Relaxed surfaces of TaTcWNC2 (Pmm2)

Miller indices refer to the conventional cell with roughly a = 2.8 Å, b = 2.9 Å, c = 15.1 Å. A slab's termination, or an adsorbate's site, needn't be the most stable one. Unless it was free, the lattice is the bulk crystal's, which may come from another functional.

A (001) slab (4 C, 2 N, 2 Ta, 2 Tc and 2 W atoms), relaxed in r2SCAN with the first 4 atoms held:
12
Lattice="2.8307 0 0 0 2.8937 0 0 0 28.3306" pbc="T T F"
C 1.415 1.447 12.598
Tc 0 0 13.405
C 1.415 0 15.089
W 0 1.447 15.906
N 1.415 1.447 7.63
Ta 0 0 8.243
N 1.415 0 10.008
Ta 0 1.447 10.875
C 1.415 1.447 17.575
Tc 0 0 18.399
C 1.415 0 20.142
W 0 1.447 20.797
